Relaxed structures: SrFI on MoSSe

In the stack, the two sheets are strained by up to about 3% to share a cell.

The stack (F12I12Mo12S12Se12Sr12), relaxed in r2SCAN+rVV10:
72
Lattice="9.5689 0 0 -3.4985 11.2657 0 0 0 26.9143" pbc="T T F"
S 1.569 0.942 6.991
S 4.767 0.937 6.988
S 7.949 0.94 6.998
S -0.1 3.757 7
S 3.084 3.761 6.993
S 6.284 3.754 6.988
S -1.768 6.571 6.992
S 1.419 6.571 7
S 4.604 6.573 6.994
S -0.25 9.384 6.99
S 2.934 9.39 6.999
S 6.127 9.389 6.989
Mo 1.511 2.811 8.526
Mo 4.697 2.814 8.51
Mo 7.891 2.81 8.526
Mo -0.161 5.627 8.527
Mo 3.029 5.627 8.529
Mo 6.219 5.628 8.516
Mo -1.829 8.442 8.518
Mo 1.358 8.444 8.527
Mo 4.547 8.445 8.521
Mo -0.315 11.259 8.512
Mo 2.875 11.26 8.527
Mo 6.063 11.261 8.52
Se 1.575 0.933 10.216
Se 4.755 0.949 10.208
Se 7.951 0.94 10.233
Se -0.101 3.758 10.23
Se 3.092 3.753 10.228
Se 6.27 3.757 10.21
Se -1.777 6.571 10.223
Se 1.417 6.572 10.229
Se 4.613 6.577 10.222
Se -0.255 9.395 10.221
Se 2.936 9.388 10.231
Se 6.132 9.388 10.21
I 5.097 0.162 13.94
I 1.321 2.057 13.933
I 7.128 3.928 13.94
I 3.34 5.801 13.926
I -0.425 7.68 13.925
I 5.359 9.56 13.943
Sr 7.992 1.11 15.581
Sr 4.22 2.988 15.581
Sr 0.448 4.866 15.582
Sr 6.243 6.742 15.581
Sr 2.471 8.619 15.581
Sr -1.302 10.498 15.581
F 0.308 0.172 16.915
F 3.209 1.112 16.91
F 6.106 2.048 16.916
F -0.567 2.987 16.91
F 2.336 3.928 16.917
F 5.232 4.864 16.91
F -1.442 5.805 16.916
F 1.46 6.745 16.911
F 4.357 7.68 16.917
F -2.316 8.62 16.907
F 0.585 9.56 16.917
F 3.482 10.497 16.913
Sr 5.095 0.171 18.255
Sr 1.322 2.049 18.254
Sr 7.118 3.926 18.254
Sr 3.346 5.804 18.255
Sr -0.427 7.681 18.255
Sr 5.368 9.559 18.254
I 7.993 1.11 19.896
I 4.219 2.987 19.897
I 0.447 4.865 19.896
I 6.244 6.742 19.896
I 2.47 8.62 19.897
I -1.302 10.498 19.896
